Relaxed structures: Fd-3m Si(111) on P63/mmc Al5C3N(0001)

7 cells of Si(111) on 9 of Al5C3N(0001), with [12-3] along [11-20]; the film is strained by −1.9% and −1.9% in the plane and +1.0% along its normal. The learned potential PET-MAD placed the film on the substrate, for up to three pairs of terminations. DFT then relaxed up to 6 Å on each side of the interface, with the rest of the substrate held and the rest of the film rigid, and the same atoms of each slab alone.

The interface (Al90C54H7N18Si112), relaxed in r2SCAN+rVV10:
281
Lattice="9.9668 0 0 -4.9834 8.6315 0 0 0 60.48" pbc="T T F"
N -1.659 2.874 7.47
N 1.663 2.874 7.47
N 4.986 2.874 7.47
N -3.32 5.751 7.47
N 0.002 5.751 7.47
N 3.325 5.751 7.47
N -4.981 8.628 7.47
N -1.659 8.628 7.47
N 1.663 8.628 7.47
Al 1.663 0.956 7.609
Al 4.985 0.956 7.609
Al 8.307 0.956 7.609
Al 0.002 3.833 7.609
Al 3.324 3.833 7.609
Al 6.646 3.833 7.609
Al -1.66 6.71 7.609
Al 1.663 6.71 7.609
Al 4.985 6.71 7.609
Al -1.66 2.873 9.5
Al 1.662 2.873 9.5
Al 4.985 2.873 9.5
Al -3.321 5.75 9.5
Al 0.001 5.75 9.5
Al 3.324 5.75 9.5
Al -4.982 8.628 9.5
Al -1.66 8.628 9.5
Al 1.663 8.628 9.5
C 1.663 0.955 9.82
C 4.985 0.955 9.82
C 8.308 0.955 9.82
C 0.002 3.833 9.82
C 3.324 3.833 9.82
C 6.647 3.833 9.82
C -1.659 6.71 9.82
C 1.663 6.71 9.82
C 4.986 6.71 9.82
Al 1.661 0.959 11.732
Al 4.984 0.959 11.732
Al 8.306 0.959 11.732
Al 0 3.836 11.732
Al 3.322 3.836 11.732
Al 6.645 3.836 11.732
Al -1.661 6.714 11.732
Al 1.661 6.714 11.732
Al 4.984 6.714 11.732
C 0 0 12.722
C 3.322 0 12.722
C 6.644 0 12.722
C -1.661 2.877 12.722
C 1.661 2.877 12.722
C 4.983 2.877 12.722
C -3.322 5.754 12.722
C 0 5.754 12.722
C 3.322 5.754 12.722
Al 0 1.918 13.713
Al 3.322 1.918 13.713
Al 6.645 1.918 13.713
Al -1.661 4.795 13.713
Al 1.661 4.795 13.713
Al 4.983 4.795 13.713
Al -3.322 7.672 13.713
Al 0 7.672 13.713
Al 3.322 7.672 13.713
C 0 1.918 15.629
C 3.322 1.918 15.629
C 6.645 1.918 15.629
C -1.661 4.795 15.629
C 1.661 4.795 15.629
C 4.983 4.795 15.629
C -3.322 7.672 15.629
C 0 7.672 15.629
C 3.322 7.672 15.629
Al 0 0 15.921
Al 3.322 0 15.921
Al 6.644 0 15.921
Al -1.661 2.877 15.921
Al 1.661 2.877 15.921
Al 4.983 2.877 15.921
Al -3.322 5.754 15.921
Al 0 5.754 15.921
Al 3.322 5.754 15.921
N 0 0 17.911
N 3.322 0 17.911
N 6.644 0 17.911
Al 0 1.918 17.911
Al 3.322 1.918 17.911
Al 6.645 1.918 17.911
N -1.661 2.877 17.911
N 1.661 2.877 17.911
N 4.983 2.877 17.911
Al -1.661 4.795 17.911
Al 1.661 4.795 17.911
Al 4.983 4.795 17.911
N -3.322 5.754 17.911
N 0 5.754 17.911
N 3.322 5.754 17.911
Al -3.322 7.672 17.911
Al 0 7.672 17.911
Al 3.322 7.672 17.911
Al 0 0 19.901
Al 3.322 0 19.901
Al 6.644 0 19.901
Al -1.661 2.877 19.901
Al 1.661 2.877 19.901
Al 4.983 2.877 19.901
Al -3.322 5.754 19.901
Al 0 5.754 19.901
Al 3.322 5.754 19.901
C 0 1.918 20.193
C 3.322 1.918 20.193
C 6.645 1.918 20.193
C -1.661 4.795 20.193
C 1.661 4.795 20.193
C 4.983 4.795 20.193
C -3.322 7.672 20.193
C 0 7.672 20.193
C 3.322 7.672 20.193
Al -0.01 1.919 22.103
Al 6.644 1.918 22.117
Al 3.315 1.953 22.112
Al -1.628 4.784 22.112
Al 4.987 4.787 22.103
Al 3.296 7.649 22.112
Al -3.323 7.673 22.078
Al 0.004 7.679 22.103
Al 1.661 4.796 22.153
C 3.315 0.005 23.026
C -3.315 5.757 23.027
C 4.981 8.623 23.026
C -1.622 2.88 23.096
C 4.96 2.91 23.096
C 1.643 8.596 23.096
C 1.684 2.918 23.206
C 0.023 5.714 23.207
C 3.275 5.755 23.207
Al 8.33 0.924 24.042
Al 4.939 0.954 24.041
Al 6.661 3.876 24.042
Al 1.657 0.93 24.056
Al -1.687 6.732 24.057
Al 5.01 6.725 24.056
Al 0.001 3.751 24.214
Al 3.395 3.88 24.214
Al 1.585 6.755 24.214
C 1.624 0.938 25.928
C 8.316 0.907 25.907
C 4.93 0.974 25.906
C 6.682 3.873 25.907
C 5.018 6.693 25.93
C -1.664 6.755 25.93
Al 3.296 0.021 26.387
Al 6.606 0.193 26.367
Al 1.761 2.745 26.41
Al 8.155 2.749 26.367
Al 5.168 2.811 26.369
C -0.007 3.747 26.365
C 3.402 3.876 26.366
Al -0.166 5.733 26.411
Al -3.293 5.765 26.385
Al 3.384 5.906 26.41
C 1.584 6.763 26.365
Al 4.977 8.6 26.384
Si 0.117 3.298 28.356
Si 3.726 4.206 28.356
Si 1.136 6.88 28.356
Si 6.644 1.917 28.684
Si 3.116 0.591 28.786
Si -2.71 5.637 28.786
Si 4.575 8.159 28.784
Si 2.279 2.69 29.335
Si -0.47 5.312 29.333
Si 3.174 6.383 29.334
Si 5.288 0.227 29.43
Si 8.787 1.59 29.428
Si 5.856 3.937 29.429
Si -3.322 7.673 29.639
Si 2.339 2.753 31.721
Si -0.45 5.23 31.721
Si 3.091 6.406 31.721
Si 5.27 0.225 31.771
Si 8.798 1.576 31.77
Si 5.864 3.955 31.77
Si -3.324 7.674 31.926
Si 0.941 1.127 32.604
Si 4.483 2.286 32.556
Si -1.924 3.608 32.555
Si 1.66 4.798 32.582
Si 5.199 6.007 32.604
Si -1.158 7.256 32.604
Si 2.425 8.496 32.555
Si 0.948 1.099 34.934
Si 4.508 2.332 34.934
Si -1.899 3.565 34.934
Si 1.66 4.798 34.934
Si 5.22 6.031 34.934
Si -1.187 7.264 34.934
Si 2.372 8.497 34.934
Si 3.084 0.688 35.75
Si 6.643 1.921 35.75
Si 0.236 3.154 35.75
Si 3.796 4.387 35.75
Si -2.611 5.62 35.75
Si 0.948 6.853 35.75
Si 4.508 8.086 35.75
Si 3.084 0.688 38.101
Si 6.644 1.921 38.101
Si 0.236 3.154 38.101
Si 3.796 4.387 38.101
Si -2.611 5.62 38.101
Si 0.948 6.853 38.101
Si 4.508 8.086 38.101
Si 5.22 0.277 38.917
Si 8.779 1.51 38.917
Si 2.372 2.743 38.917
Si 5.931 3.976 38.917
Si -0.476 5.209 38.917
Si 3.084 6.442 38.917
Si -3.323 7.675 38.917
Si 5.22 0.277 41.268
Si 8.779 1.51 41.268
Si 2.372 2.743 41.268
Si 5.932 3.976 41.268
Si -0.476 5.209 41.268
Si 3.084 6.442 41.268
Si -3.323 7.675 41.268
Si 0.948 1.099 42.084
Si 4.508 2.332 42.084
Si -1.899 3.565 42.084
Si 1.66 4.798 42.084
Si 5.22 6.031 42.084
Si -1.188 7.264 42.084
Si 2.372 8.497 42.084
Si 0.948 1.099 44.435
Si 4.508 2.332 44.435
Si -1.899 3.565 44.435
Si 1.66 4.798 44.435
Si 5.22 6.031 44.435
Si -1.187 7.264 44.435
Si 2.372 8.497 44.435
Si 3.084 0.688 45.252
Si 6.643 1.921 45.252
Si 0.236 3.154 45.252
Si 3.796 4.387 45.252
Si -2.611 5.62 45.252
Si 0.948 6.853 45.252
Si 4.508 8.086 45.252
Si 3.092 0.693 47.596
Si 6.652 1.926 47.596
Si 0.244 3.159 47.596
Si 3.804 4.392 47.596
Si -2.603 5.625 47.596
Si 0.956 6.858 47.596
Si 4.516 8.091 47.596
Si 5.229 0.282 48.407
Si 8.788 1.515 48.407
Si 2.381 2.748 48.407
Si 5.941 3.981 48.407
Si -0.467 5.214 48.407
Si 3.093 6.447 48.407
Si -3.314 7.68 48.407
Si 5.231 0.286 50.752
Si 8.79 1.519 50.752
Si 2.383 2.752 50.752
Si 5.943 3.985 50.752
Si -0.464 5.218 50.752
Si 3.095 6.451 50.752
Si -3.312 7.684 50.752
Si 0.96 1.109 51.541
Si 4.52 2.342 51.541
Si -1.888 3.575 51.541
Si 1.672 4.808 51.541
Si 5.231 6.041 51.541
Si -1.176 7.274 51.541
Si 2.384 8.507 51.541
H 0.964 1.11 53.035
H 4.524 2.343 53.035
H -1.884 3.576 53.035
H 1.676 4.809 53.035
H 5.235 6.042 53.035
H -1.172 7.275 53.035
H 2.388 8.508 53.035

The strained slab of Fd-3m Si(111) alone (H7Si112), relaxed in r2SCAN+rVV10:
119
Lattice="9.9668 0 0 -4.9834 8.6315 0 0 0 38.4" pbc="T T F"
Si -2.594 5.597 6.634
Si 3.064 0.634 7.429
Si 6.665 1.955 7.409
Si 0.232 3.195 7.403
Si 3.868 4.36 7.412
Si 0.913 6.822 7.364
Si 4.564 8.038 7.42
Si 6.081 4.105 7.881
Si -0.649 5.242 7.881
Si -3.246 7.469 7.868
Si 5.236 0.276 7.97
Si 8.814 1.49 7.97
Si 2.383 2.732 7.989
Si 3.073 6.413 7.955
Si 5.211 0.263 10.341
Si 8.775 1.51 10.341
Si 5.934 3.971 10.259
Si -0.477 5.198 10.257
Si 3.092 6.429 10.331
Si -3.319 7.664 10.25
Si 2.371 2.733 10.351
Si 0.951 1.071 11.109
Si 4.523 2.336 11.11
Si -1.905 3.574 11.112
Si 1.645 4.796 11.11
Si 5.238 6.022 11.108
Si -1.196 7.241 11.11
Si 2.372 8.487 11.121
Si 0.953 1.091 13.467
Si 4.513 2.325 13.467
Si -1.894 3.558 13.467
Si 1.665 4.791 13.467
Si 5.225 6.024 13.467
Si -1.182 7.257 13.467
Si 2.377 8.49 13.467
Si 3.089 0.681 14.283
Si 6.648 1.914 14.283
Si 0.241 3.147 14.283
Si 3.801 4.38 14.283
Si -2.607 5.613 14.283
Si 0.953 6.846 14.283
Si 4.513 8.079 14.283
Si 3.089 0.68 16.634
Si 6.649 1.913 16.634
Si 0.241 3.147 16.634
Si 3.801 4.38 16.634
Si -2.606 5.613 16.634
Si 0.953 6.846 16.634
Si 4.513 8.079 16.634
Si 5.225 0.27 17.451
Si 8.784 1.503 17.451
Si 2.377 2.736 17.451
Si 5.936 3.969 17.451
Si -0.471 5.202 17.451
Si 3.089 6.435 17.451
Si -3.318 7.668 17.451
Si 5.225 0.269 19.802
Si 8.784 1.502 19.802
Si 2.377 2.736 19.802
Si 5.937 3.969 19.802
Si -0.47 5.202 19.802
Si 3.089 6.435 19.802
Si -3.318 7.668 19.802
Si 0.953 1.092 20.618
Si 4.513 2.325 20.618
Si -1.895 3.558 20.618
Si 1.665 4.791 20.618
Si 5.225 6.024 20.618
Si -1.183 7.257 20.618
Si 2.377 8.49 20.618
Si 0.953 1.091 22.969
Si 4.513 2.325 22.969
Si -1.894 3.558 22.969
Si 1.665 4.791 22.969
Si 5.225 6.024 22.969
Si -1.182 7.257 22.969
Si 2.377 8.49 22.969
Si 3.089 0.681 23.785
Si 6.648 1.914 23.785
Si 0.241 3.147 23.785
Si 3.801 4.38 23.785
Si -2.607 5.613 23.785
Si 0.953 6.846 23.785
Si 4.513 8.079 23.785
Si 3.097 0.686 26.13
Si 6.657 1.919 26.13
Si 0.25 3.152 26.13
Si 3.809 4.385 26.13
Si -2.598 5.618 26.13
Si 0.961 6.851 26.13
Si 4.521 8.084 26.13
Si 5.234 0.274 26.94
Si 8.793 1.508 26.94
Si 2.386 2.741 26.94
Si 5.946 3.974 26.94
Si -0.462 5.207 26.94
Si 3.098 6.44 26.94
Si -3.309 7.673 26.94
Si 5.236 0.278 29.285
Si 8.796 1.511 29.285
Si 2.388 2.744 29.285
Si 5.948 3.978 29.285
Si -0.459 5.211 29.285
Si 3.1 6.444 29.285
Si -3.307 7.677 29.285
Si 0.965 1.101 30.075
Si 4.525 2.334 30.075
Si -1.883 3.567 30.075
Si 1.677 4.8 30.075
Si 5.236 6.034 30.075
Si -1.171 7.267 30.075
Si 2.389 8.5 30.075
H 0.969 1.103 31.568
H 4.529 2.336 31.568
H -1.879 3.569 31.568
H 1.681 4.802 31.568
H 5.24 6.035 31.568
H -1.167 7.268 31.568
H 2.393 8.501 31.568

The interface (Al90C54H7N18Si112), relaxed in r2SCAN+rVV10:
281
Lattice="9.9668 0 0 -4.9834 8.6315 0 0 0 60.48" pbc="T T F"
Al 1.661 2.876 7.29
Al 4.983 2.876 7.29
Al 8.305 2.876 7.29
Al -0.001 5.753 7.29
Al 3.322 5.753 7.29
Al 6.644 5.753 7.29
Al -1.662 8.63 7.29
Al 1.661 8.63 7.29
Al 4.983 8.63 7.29
C 0 1.917 7.533
C 3.322 1.917 7.533
C 6.644 1.917 7.533
C -1.662 4.794 7.533
C 1.661 4.794 7.533
C 4.983 4.794 7.533
C -3.323 7.671 7.533
C 0 7.671 7.533
C 3.322 7.671 7.533
Al 0.004 1.916 9.475
Al 3.326 1.916 9.475
Al 6.648 1.916 9.475
Al -1.658 4.793 9.475
Al 1.665 4.793 9.475
Al 4.987 4.793 9.475
Al -3.319 7.67 9.475
Al 0.004 7.67 9.475
Al 3.326 7.67 9.475
C -1.66 2.875 10.482
C 1.662 2.875 10.482
C 4.984 2.875 10.482
C -3.321 5.753 10.482
C 0.001 5.753 10.482
C 3.323 5.753 10.482
C -4.983 8.63 10.482
C -1.66 8.63 10.482
C 1.662 8.63 10.482
Al 1.661 0.958 11.467
Al 4.984 0.958 11.467
Al 8.306 0.958 11.467
Al 0 3.835 11.467
Al 3.323 3.835 11.467
Al 6.645 3.835 11.467
Al -1.661 6.712 11.467
Al 1.662 6.712 11.467
Al 4.984 6.712 11.467
C 1.661 0.959 13.38
C 4.983 0.959 13.38
C 8.306 0.959 13.38
C 0 3.836 13.38
C 3.322 3.836 13.38
C 6.645 3.836 13.38
C -1.661 6.713 13.38
C 1.661 6.713 13.38
C 4.983 6.713 13.38
Al 0 0 13.672
Al 3.322 0 13.672
Al 6.644 0 13.672
Al -1.661 2.877 13.672
Al 1.661 2.877 13.672
Al 4.983 2.877 13.672
Al -3.322 5.754 13.672
Al 0 5.754 13.672
Al 3.322 5.754 13.672
N 0 0 15.663
N 3.322 0 15.663
N 6.644 0 15.663
Al 1.661 0.959 15.663
Al 4.983 0.959 15.663
Al 8.306 0.959 15.663
N -1.661 2.877 15.663
N 1.661 2.877 15.663
N 4.983 2.877 15.663
Al 0 3.836 15.663
Al 3.322 3.836 15.663
Al 6.645 3.836 15.663
N -3.322 5.754 15.663
N 0 5.754 15.663
N 3.322 5.754 15.663
Al -1.661 6.713 15.663
Al 1.661 6.713 15.663
Al 4.983 6.713 15.663
Al 0 0 17.653
Al 3.322 0 17.653
Al 6.644 0 17.653
Al -1.661 2.877 17.653
Al 1.661 2.877 17.653
Al 4.983 2.877 17.653
Al -3.322 5.754 17.653
Al 0 5.754 17.653
Al 3.322 5.754 17.653
C 1.661 0.959 17.945
C 4.983 0.959 17.945
C 8.306 0.959 17.945
C 0 3.836 17.945
C 3.322 3.836 17.945
C 6.645 3.836 17.945
C -1.661 6.713 17.945
C 1.661 6.713 17.945
C 4.983 6.713 17.945
Al 1.661 0.959 19.861
Al 4.983 0.959 19.861
Al 8.306 0.959 19.861
Al 0 3.836 19.861
Al 3.322 3.836 19.861
Al 6.645 3.836 19.861
Al -1.661 6.713 19.861
Al 1.661 6.713 19.861
Al 4.983 6.713 19.861
C 0 0 20.852
C 3.322 0 20.852
C 6.644 0 20.852
C -1.661 2.877 20.852
C 1.661 2.877 20.852
C 4.983 2.877 20.852
C -3.322 5.754 20.852
C 0 5.754 20.852
C 3.322 5.754 20.852
Al 3.322 1.918 21.842
Al 6.636 1.944 21.807
Al 1.643 4.775 21.807
Al -3.295 7.666 21.807
Al 0.017 1.949 21.889
Al -1.661 4.795 21.87
Al 5.003 4.765 21.889
Al -0.036 7.671 21.889
Al 3.323 7.672 21.867
C 3.323 1.917 23.705
C 6.639 1.917 23.686
C 1.665 4.789 23.685
C -3.319 7.677 23.686
C 0.013 1.898 23.834
C -1.661 4.794 23.776
C 4.961 4.793 23.835
C 0.011 7.692 23.835
Al 6.628 0.064 23.942
Al 3.275 5.707 23.943
Al -4.918 8.613 23.943
C 3.323 7.672 23.999
Al 8.255 2.845 24.115
Al 0.053 5.724 24.115
Al -3.323 5.813 24.116
Al 3.255 0.052 24.16
Al 4.971 2.792 24.16
Al 1.741 2.908 24.16
Al -1.66 4.795 25.924
Al 0.01 1.961 25.969
Al 5.017 4.764 25.97
Al -0.043 7.656 25.97
N -1.637 2.889 26.063
N 1.658 2.871 26.092
N 4.982 2.881 26.093
N 6.645 5.727 26.064
N -0.022 5.766 26.063
N -1.655 8.63 26.093
Al 3.322 7.673 26.209
Al 3.322 1.918 26.428
Al 6.649 2.13 26.605
Al 1.476 4.691 26.609
Al -3.139 7.561 26.607
N -0.035 0.101 26.741
N 3.434 5.738 26.743
N 1.59 8.546 26.744
Si -0.148 0.528 28.583
Si 3.858 5.622 28.585
Si 1.281 8.236 28.585
Si 3.323 1.922 28.879
Si 6.865 3.086 28.876
Si 0.55 4.398 28.879
Si -2.41 6.904 28.882
Si -0.894 2.663 29.42
Si 6.083 5.204 29.419
Si -0.184 6.519 29.431
Si 3.327 7.675 29.541
Si 1.901 0.303 29.69
Si 5.435 1.492 29.688
Si 2.642 3.963 29.697
Si -0.913 2.723 31.815
Si 6.147 5.21 31.817
Si -0.217 6.487 31.824
Si 3.332 7.684 31.912
Si 1.864 0.31 32.006
Si 5.471 1.474 32.002
Si 2.661 4.013 32.009
Si -1.648 4.805 32.622
Si 7.635 1.116 32.726
Si 1.186 2.381 32.747
Si 4.795 3.567 32.748
Si 1.888 6.065 32.73
Si 5.46 7.242 32.726
Si -0.967 8.478 32.747
Si 7.607 1.114 35.077
Si 1.2 2.347 35.077
Si 4.759 3.58 35.077
Si -1.648 4.813 35.077
Si 1.911 6.046 35.077
Si 5.471 7.279 35.077
Si -0.936 8.512 35.077
Si -0.225 0.703 35.893
Si 3.335 1.936 35.893
Si 6.894 3.169 35.893
Si 0.487 4.402 35.893
Si 4.047 5.635 35.893
Si -2.36 6.868 35.893
Si 1.199 8.101 35.893
Si -0.224 0.703 38.244
Si 3.335 1.936 38.244
Si 6.895 3.169 38.244
Si 0.488 4.402 38.244
Si 4.047 5.635 38.244
Si -2.36 6.868 38.244
Si 1.199 8.101 38.244
Si 1.911 0.292 39.06
Si 5.471 1.525 39.06
Si -0.937 2.758 39.06
Si 2.623 3.991 39.06
Si 6.183 5.224 39.06
Si -0.225 6.457 39.06
Si 3.335 7.69 39.06
Si 1.911 0.292 41.411
Si 5.471 1.525 41.411
Si -0.936 2.758 41.411
Si 2.623 3.991 41.411
Si 6.183 5.224 41.411
Si -0.224 6.457 41.411
Si 3.335 7.69 41.411
Si 7.606 1.114 42.227
Si 1.199 2.347 42.227
Si 4.759 3.58 42.227
Si -1.648 4.813 42.227
Si 1.911 6.046 42.227
Si 5.471 7.279 42.227
Si -0.936 8.512 42.227
Si 7.607 1.114 44.578
Si 1.2 2.347 44.578
Si 4.759 3.58 44.578
Si -1.648 4.813 44.578
Si 1.911 6.046 44.578
Si 5.471 7.279 44.578
Si -0.936 8.512 44.578
Si -0.225 0.703 45.394
Si 3.335 1.936 45.394
Si 6.894 3.169 45.394
Si 0.487 4.402 45.394
Si 4.047 5.635 45.394
Si -2.36 6.868 45.394
Si 1.199 8.101 45.394
Si -0.216 0.708 47.739
Si 3.343 1.941 47.739
Si 6.903 3.174 47.739
Si 0.496 4.407 47.739
Si 4.055 5.64 47.739
Si -2.352 6.873 47.739
Si 1.208 8.106 47.739
Si 1.92 0.297 48.55
Si 5.48 1.53 48.55
Si -0.927 2.763 48.55
Si 2.632 3.996 48.55
Si 6.192 5.229 48.55
Si -0.215 6.462 48.55
Si 3.344 7.695 48.55
Si 1.923 0.301 50.895
Si 5.482 1.534 50.895
Si -0.925 2.767 50.895
Si 2.634 4 50.895
Si 6.194 5.233 50.895
Si -0.213 6.466 50.895
Si 3.346 7.699 50.895
Si 7.618 1.123 51.684
Si 1.211 2.357 51.684
Si 4.771 3.59 51.684
Si -1.636 4.823 51.684
Si 1.923 6.056 51.684
Si 5.483 7.289 51.684
Si -0.925 8.522 51.684
H 7.622 1.125 53.177
H 1.215 2.358 53.177
H 4.775 3.591 53.177
H -1.633 4.824 53.177
H 1.927 6.057 53.177
H 5.487 7.29 53.177
H -0.921 8.523 53.177
